Relaxed point defects in YScSe2Te2Cu2 (P21/m)

Each is one defect in a periodic cell, named by the atoms that it adds and removes. Nearby atoms may have rearranged, and its site needn't be the most stable one. Unless it was free, the lattice is the bulk crystal's, which may come from another functional.

One interstitial H atom (Cu16HSc8Se16Te16Y8, charge +1), loosely relaxed in r2SCAN:
65
Lattice="7.1732 -8.2264 0.1094 7.1732 8.2264 0.1094 0.1318 0 13.2181" pbc="T T T"
Y 5.348 -5.135 0.087
Y 12.521 -1.021 0.193
Se 7.775 -5.137 1.686
Se 4.114 -3.073 1.695
Se 7.776 -1.025 1.684
Se 4.116 1.035 1.681
Se 7.778 3.09 1.683
Se 7.779 7.205 1.683
Se 11.286 -3.08 1.796
Se 11.286 1.032 1.812
Cu 2.931 3.089 2.349
Cu 2.933 -1.015 2.384
Cu 10.104 -1.02 2.514
Cu 10.109 3.092 2.503
Cu 7.949 -1.019 4.143
Cu 7.957 3.084 4.143
Cu 7.955 7.214 4.147
Cu 7.952 -5.129 4.159
Te 6.576 -7.19 4.939
Te 6.58 -3.078 4.949
Te 6.59 1.035 4.946
Te 3.237 3.048 4.925
Te 6.6 5.146 4.941
Te 3.192 -0.967 4.978
Te 10.345 -1.112 5.105
H 3.155 1.265 5.061
Te 10.361 3.114 5.091
Sc 1.65 0.993 6.599
Sc 8.973 1.018 6.565
Sc 8.935 5.141 6.616
Sc 8.882 -3.074 6.664
Sc 5.554 -5.128 6.827
Sc 5.612 -1.016 6.856
Sc 12.732 -1.04 6.935
Sc 5.668 3.099 6.87
Te 4.16 -3.064 8.31
Te 4.166 1.052 8.284
Te 11.334 -3.098 8.422
Te 11.335 1.026 8.41
Te 7.933 -5.137 8.511
Te 7.958 -1.016 8.508
Te 7.987 3.072 8.512
Te 7.923 7.183 8.519
Cu 6.558 -7.203 9.27
Cu 6.568 -3.063 9.255
Cu 6.55 1.04 9.282
Cu 6.563 5.097 9.279
Cu 4.372 -3.079 10.899
Cu 4.374 1.036 10.885
Cu 11.551 -3.08 11.009
Cu 11.541 1.035 11.005
Se 3.2 -1.02 11.599
Se 3.2 3.089 11.597
Se 6.701 -7.191 11.724
Se 6.704 -3.086 11.719
Se 10.375 -1.024 11.711
Se 6.707 1.033 11.728
Se 10.375 3.091 11.717
Se 6.711 5.15 11.729
Y 1.959 1.033 13.205
Y 9.132 -3.078 13.316
Y 5.485 -1.026 13.293
Y 9.136 1.031 13.328
Y 5.486 3.093 13.293
Y 9.136 5.146 13.324

One interstitial H atom (Cu16HSc8Se16Te16Y8, charge -1), loosely relaxed in r2SCAN:
65
Lattice="7.1732 -8.2264 0.1094 7.1732 8.2264 0.1094 0.1318 0 13.2181" pbc="T T T"
Y 5.35 -5.152 0.101
Y 5.354 -1.034 0.097
Y 5.349 3.086 0.104
Y 12.548 -1.033 0.218
Se 7.784 -5.156 1.681
Se 4.098 -3.098 1.7
Se 7.776 -1.034 1.686
Se 4.095 1.03 1.699
Se 7.786 3.088 1.682
Se 7.789 7.191 1.695
Se 11.273 -3.091 1.806
Se 11.276 1.025 1.806
Cu 2.94 -1.035 2.455
Cu 10.092 -1.032 2.514
Cu 2.934 3.082 2.49
Cu 10.109 3.077 2.596
Cu 7.922 -5.19 4.15
Cu 7.888 -1.038 4.18
Cu 7.922 3.111 4.152
Cu 7.97 7.188 4.184
Te 6.461 -3.166 4.843
Te 6.462 1.086 4.841
Te 6.551 -7.226 4.933
Te 6.553 5.149 4.933
Te 3.191 -1.035 5.03
Te 10.403 -1.031 5.075
Te 3.095 3.193 5.073
Te 10.27 2.96 5.178
H 7.745 -1.035 6.264
Sc 1.742 1.04 6.461
Sc 8.747 -2.83 6.607
Sc 8.753 0.761 6.607
Sc 8.918 5.115 6.57
Sc 5.556 -5.139 6.83
Sc 5.84 -1.038 6.818
Sc 5.561 3.066 6.829
Sc 12.753 -1.037 6.97
Te 4.18 -3.04 8.274
Te 4.182 0.97 8.271
Te 11.304 -3.1 8.412
Te 11.304 1.025 8.409
Te 7.926 -5.14 8.457
Te 7.929 3.07 8.46
Te 7.937 7.193 8.495
Te 8.061 -1.029 8.905
Cu 6.537 -7.201 9.245
Cu 6.574 -3.082 9.214
Cu 6.565 1.018 9.225
Cu 6.539 5.133 9.245
Cu 4.382 -3.092 10.856
Cu 4.38 1.026 10.853
Cu 11.559 -3.089 10.99
Cu 11.555 1.021 10.989
Se 3.209 -1.034 11.624
Se 3.204 3.077 11.62
Se 6.707 -7.203 11.736
Se 10.377 3.08 11.728
Se 6.709 5.136 11.737
Se 6.685 -3.113 11.755
Se 10.408 -1.036 11.775
Se 6.685 1.045 11.755
Y 1.957 1.021 13.222
Y 9.124 -3.096 13.333
Y 9.126 1.027 13.334
Y 9.132 5.136 13.332

One interstitial H atom (Cu16HSc8Se16Te16Y8, atomic moments summing to 0.7 μB), relaxed in r2SCAN:
65
Lattice="7.1732 -8.2264 0.1094 7.1732 8.2264 0.1094 0.1318 0 13.2181" pbc="T T T"
Y 5.35 -5.135 0.089
Y 12.524 -1.021 0.199
Se 7.782 -5.134 1.681
Se 4.116 -3.078 1.689
Se 7.782 -1.025 1.682
Se 4.116 1.036 1.69
Se 7.782 3.092 1.683
Se 7.784 7.203 1.68
Se 11.289 -3.076 1.796
Se 11.285 1.036 1.807
Cu 2.938 -1.02 2.388
Cu 2.936 3.094 2.375
Cu 10.111 -1.019 2.535
Cu 10.11 3.093 2.535
Cu 7.957 -5.125 4.159
Cu 7.948 -1.015 4.153
Cu 7.946 3.085 4.157
Cu 7.958 7.201 4.154
Te 6.577 -7.19 4.91
Te 6.576 -3.082 4.931
Te 6.561 1.034 4.931
Te 3.218 3.173 4.95
Te 6.577 5.151 4.931
Te 3.204 -1.092 4.966
Te 10.342 -1.043 5.117
H 3.085 1.098 5.064
Te 10.344 3.107 5.115
Sc 1.757 1.036 6.489
Sc 8.912 -3.118 6.626
Sc 8.937 1.031 6.581
Sc 8.921 5.183 6.617
Sc 5.581 -5.139 6.827
Sc 5.624 -1.033 6.848
Sc 12.758 -1.019 6.938
Sc 5.635 3.103 6.853
Te 4.158 -3.076 8.311
Te 4.17 1.033 8.287
Te 11.332 -3.086 8.419
Te 11.325 1.031 8.417
Te 7.919 -5.142 8.516
Te 7.955 -1.018 8.502
Te 7.96 3.088 8.504
Te 7.924 7.207 8.514
Cu 6.538 -7.199 9.276
Cu 6.559 -3.066 9.253
Cu 6.557 1.035 9.257
Cu 6.557 5.13 9.264
Cu 4.378 -3.077 10.896
Cu 4.383 1.035 10.882
Cu 11.556 -3.081 11.004
Cu 11.545 1.035 11.006
Se 3.205 -1.02 11.61
Se 3.206 3.087 11.61
Se 6.703 -7.193 11.744
Se 6.707 -3.081 11.731
Se 10.377 -1.023 11.723
Se 6.712 1.033 11.729
Se 10.376 3.091 11.724
Se 6.71 5.149 11.735
Y 1.963 1.033 13.214
Y 9.135 -3.078 13.323
Y 5.489 -1.024 13.298
Y 9.138 1.033 13.334
Y 5.491 3.092 13.298
Y 9.137 5.145 13.327
